Relaxed surfaces of InSi7Ti8Pt8 (F-43m)

Miller indices refer to the conventional cell with roughly a = 11.8 Å. A slab's termination, or an adsorbate's site, needn't be the most stable one. Unless it was free, the lattice is the bulk crystal's, which may come from another functional.

A (110) slab (3 In, 24 Pt, 21 Si and 24 Ti atoms), relaxed in PBEsol:
72
Lattice="8.3211 0 0 0 11.7678 0 0 0 27.1906" pbc="T T F"
Ti 2.07 5.924 7.434
Ti 6.251 5.924 7.434
Pt 4.161 4.535 7.535
Pt 0 4.515 7.596
Si 2.07 3.268 7.689
Si 6.251 3.268 7.689
In 0 11.675 9.213
Ti 4.161 2.922 9.385
Pt 2.146 1.505 9.469
Pt 6.175 1.505 9.469
Ti 0 2.865 9.464
Si 0 5.928 9.525
Si 4.161 5.93 9.499
Pt 2.099 7.341 9.49
Pt 6.222 7.341 9.49
Ti 0 8.718 9.534
Ti 4.161 8.774 9.496
Si 4.161 0.175 9.717
Pt 4.161 4.302 11.435
Si 2.084 2.903 11.54
Si 6.237 2.903 11.54
Pt 0 4.351 11.547
Ti 2.063 5.82 11.527
Ti 6.258 5.82 11.527
Si 2.092 8.792 11.533
Si 6.229 8.792 11.533
Pt 4.161 10.255 11.519
Ti 2.055 11.707 11.511
Ti 6.266 11.707 11.511
Pt 0 10.201 11.55
Pt 2.075 1.414 13.595
Pt 6.246 1.414 13.595
Ti 0 2.868 13.595
Ti 4.161 2.861 13.595
In 4.161 5.84 13.595
Si 0 5.853 13.595
Pt 1.996 7.379 13.595
Pt 6.325 7.379 13.595
Ti 0 8.814 13.595
Ti 4.161 8.802 13.595
Si 0 11.73 13.595
Si 4.161 11.737 13.595
Pt 0 4.351 15.644
Pt 0 10.201 15.64
Si 2.084 2.903 15.651
Si 6.237 2.903 15.651
Ti 2.063 5.82 15.664
Ti 6.258 5.82 15.664
Si 2.092 8.792 15.658
Si 6.229 8.792 15.658
Pt 4.161 10.255 15.672
Ti 2.055 11.707 15.679
Ti 6.266 11.707 15.679
Pt 4.161 4.302 15.756
Si 4.161 0.175 17.474
Pt 2.146 1.505 17.722
Pt 6.175 1.505 17.722
Ti 0 2.865 17.727
Si 0 5.928 17.666
Si 4.161 5.93 17.691
Pt 2.099 7.341 17.701
Pt 6.222 7.341 17.701
Ti 0 8.718 17.656
Ti 4.161 8.774 17.695
Ti 4.161 2.922 17.805
In 0 11.675 17.978
Si 2.07 3.268 19.501
Si 6.251 3.268 19.501
Pt 0 4.515 19.594
Pt 4.161 4.535 19.655
Ti 2.07 5.924 19.756
Ti 6.251 5.924 19.756
